Relaxed structures: P-3m1 SnSe2(0001) on P42/mnm SnO2(100)

5 cells of SnSe2(0001) on 4 of SnO2(100), with [1-100] along [001]; the film is strained by −0.9% and −3.5% in the plane and +2.7% along its normal. The learned potential PET-MAD placed the film on the substrate, for up to three pairs of terminations. DFT then relaxed up to 6 Å on each side of the interface, with the rest of the substrate held and the rest of the film rigid, and the same atoms of each slab alone.

The interface (64 O, 40 Se and 52 Sn atoms), relaxed in r2SCAN+rVV10:
156
Lattice="-6.4097 0 0 -3.2048 -9.5039 0 0 0 57.6" pbc="T T F"
O -6.411 -7.779 7.036
O -3.206 -7.779 7.036
O -6.411 -3.027 7.036
O -3.206 -3.027 7.036
Sn -8.013 -7.183 8.071
Sn -4.808 -7.183 8.071
Sn -4.808 -2.431 8.071
Sn -1.603 -2.431 8.071
O -6.41 -6.079 8.93
O -3.205 -6.079 8.93
O -6.41 -1.327 8.93
O -3.205 -1.327 8.93
O -8.013 -8.531 9.588
O -4.809 -8.531 9.588
O -4.809 -3.779 9.588
O -1.604 -3.779 9.588
Sn -6.411 -9.499 10.472
Sn -3.206 -9.499 10.472
Sn -6.411 -4.747 10.472
Sn -3.206 -4.747 10.472
O -8.013 -5.681 11.38
O -4.809 -5.681 11.38
O -4.809 -0.93 11.38
O -1.604 -0.93 11.38
O -6.41 -8.053 11.931
O -3.205 -8.053 11.931
O -6.41 -3.301 11.931
O -3.205 -3.301 11.931
Sn -8.012 -7.128 12.844
Sn -4.807 -7.128 12.844
Sn -4.807 -2.376 12.844
Sn -1.602 -2.376 12.844
O -6.41 -6.204 13.768
O -3.205 -6.204 13.768
O -6.41 -1.452 13.768
O -3.205 -1.452 13.768
O -8.012 -8.58 14.297
O -4.807 -8.58 14.297
O -4.807 -3.828 14.297
O -1.602 -3.828 14.297
Sn -6.41 -4.752 15.22
Sn -3.205 -4.752 15.22
Sn -3.205 0 15.22
Sn 0 0 15.22
O -8.012 -5.676 16.144
O -4.807 -5.676 16.144
O -4.807 -0.923 16.144
O -1.602 -0.923 16.144
O -6.41 -8.052 16.673
O -3.205 -8.052 16.673
O -6.41 -3.3 16.673
O -3.205 -3.3 16.673
Sn -8.012 -7.128 17.596
Sn -4.807 -7.128 17.596
Sn -4.807 -2.376 17.596
Sn -1.602 -2.376 17.596
O -6.41 -6.204 18.52
O -3.205 -6.204 18.52
O -6.41 -1.452 18.52
O -3.205 -1.452 18.52
O -8.012 -8.58 19.049
O -4.807 -8.58 19.049
O -4.807 -3.828 19.049
O -1.602 -3.828 19.049
Sn -6.41 -4.752 19.972
Sn -3.205 -4.752 19.972
Sn -3.205 0 19.972
Sn 0 0 19.972
O -8.012 -5.682 20.881
O -4.808 -5.683 20.881
O -4.807 -0.931 20.882
O -1.603 -0.931 20.882
O -6.411 -8.065 21.442
O -3.205 -8.066 21.442
O -6.411 -3.313 21.442
O -3.205 -3.314 21.444
Sn -8.013 -7.121 22.344
Sn -4.808 -7.122 22.343
Sn -4.808 -2.37 22.345
Sn -1.604 -2.37 22.345
O -6.41 -6.146 23.223
O -3.207 -6.142 23.216
O -6.411 -1.393 23.218
O -3.206 -1.393 23.225
O -8.015 -8.442 23.9
O -4.808 -8.441 23.901
O -4.812 -3.691 23.901
O -1.602 -3.689 23.905
Sn -6.412 -4.814 24.745
Sn -3.208 -4.805 24.736
Sn -6.412 -0.058 24.734
Sn -3.208 -0.053 24.747
O -8.021 -5.462 25.746
O -4.803 -5.448 25.756
O -4.813 -0.699 25.754
O -1.604 -0.698 25.752
Se -6.46 -8.633 28.31
Se -3.258 -6.775 28.314
Se -3.242 -2.958 28.304
Se -6.47 -4.819 28.358
Se -6.472 -1.07 28.358
Sn -4.32 -8.646 29.925
Sn -7.54 -6.757 29.918
Sn -4.324 -4.844 29.908
Sn -4.334 -1.054 29.903
Sn -1.119 -2.95 29.966
Se -8.585 -8.656 31.523
Se -5.393 -6.745 31.512
Se -2.2 -4.862 31.526
Se -5.365 -2.949 31.538
Se -2.208 -1.036 31.519
Se -4.411 -8.657 34.755
Se -7.616 -6.756 34.755
Se -4.411 -4.855 34.755
Se -1.206 -2.954 34.755
Se -4.411 -1.054 34.755
Sn -8.684 -8.657 36.36
Sn -5.479 -6.756 36.36
Sn -2.274 -4.856 36.36
Sn -5.479 -2.955 36.36
Sn -2.274 -1.054 36.36
Se -6.545 -8.657 37.963
Se -3.34 -6.756 37.963
Se -6.545 -4.855 37.963
Se -3.34 -2.955 37.963
Se -6.545 -1.054 37.963
Se -4.411 -8.657 41.143
Se -7.616 -6.756 41.143
Se -4.411 -4.855 41.143
Se -1.206 -2.954 41.143
Se -4.411 -1.054 41.143
Sn -8.684 -8.657 42.748
Sn -5.479 -6.756 42.748
Sn -2.274 -4.856 42.748
Sn -5.479 -2.955 42.748
Sn -2.274 -1.054 42.748
Se -6.545 -8.657 44.351
Se -3.34 -6.756 44.351
Se -6.545 -4.855 44.351
Se -3.34 -2.955 44.351
Se -6.545 -1.054 44.351
Se -4.385 -8.662 47.422
Se -7.59 -6.761 47.422
Se -4.385 -4.86 47.422
Se -1.181 -2.96 47.422
Se -4.385 -1.059 47.422
Sn -8.65 -8.661 49.024
Sn -5.446 -6.76 49.024
Sn -2.241 -4.859 49.024
Sn -5.446 -2.958 49.024
Sn -2.241 -1.058 49.024
Se -6.509 -8.659 50.62
Se -3.305 -6.758 50.62
Se -6.509 -4.858 50.62
Se -3.305 -2.957 50.62
Se -6.509 -1.056 50.62

The strained slab of P-3m1 SnSe2(0001) alone (40 Se and 20 Sn atoms), relaxed in r2SCAN+rVV10:
60
Lattice="-6.4097 0 0 -3.2048 -9.5039 0 0 0 35.84" pbc="T T F"
Se -6.502 -8.665 6.793
Se -3.297 -6.764 6.793
Se -6.502 -4.863 6.793
Se -3.297 -2.962 6.793
Se -6.502 -1.062 6.793
Sn -4.358 -8.664 8.39
Sn -7.562 -6.763 8.39
Sn -4.358 -4.862 8.39
Sn -1.153 -2.962 8.39
Sn -4.358 -1.061 8.39
Se -8.623 -8.663 9.987
Se -5.418 -6.762 9.987
Se -2.214 -4.862 9.987
Se -5.419 -2.961 9.987
Se -2.214 -1.06 9.987
Se -4.426 -8.662 13.146
Se -7.631 -6.761 13.146
Se -4.426 -4.86 13.146
Se -1.221 -2.96 13.146
Se -4.426 -1.059 13.146
Sn -8.699 -8.662 14.751
Sn -5.494 -6.762 14.751
Sn -2.289 -4.861 14.751
Sn -5.494 -2.96 14.751
Sn -2.289 -1.059 14.751
Se -6.56 -8.662 16.354
Se -3.355 -6.762 16.354
Se -6.56 -4.861 16.354
Se -3.355 -2.96 16.354
Se -6.56 -1.059 16.354
Se -4.426 -8.662 19.534
Se -7.631 -6.761 19.534
Se -4.426 -4.86 19.534
Se -1.221 -2.96 19.534
Se -4.426 -1.059 19.534
Sn -8.699 -8.662 21.139
Sn -5.494 -6.762 21.139
Sn -2.289 -4.861 21.139
Sn -5.494 -2.96 21.139
Sn -2.289 -1.059 21.139
Se -6.56 -8.662 22.742
Se -3.355 -6.762 22.742
Se -6.56 -4.861 22.742
Se -3.355 -2.96 22.742
Se -6.56 -1.059 22.742
Se -4.4 -8.667 25.813
Se -7.605 -6.767 25.813
Se -4.4 -4.866 25.813
Se -1.196 -2.965 25.813
Se -4.4 -1.064 25.813
Sn -8.665 -8.666 27.415
Sn -5.46 -6.765 27.415
Sn -2.256 -4.865 27.415
Sn -5.46 -2.964 27.415
Sn -2.256 -1.063 27.415
Se -6.524 -8.665 29.011
Se -3.32 -6.764 29.011
Se -6.524 -4.863 29.011
Se -3.32 -2.962 29.011
Se -6.524 -1.062 29.011
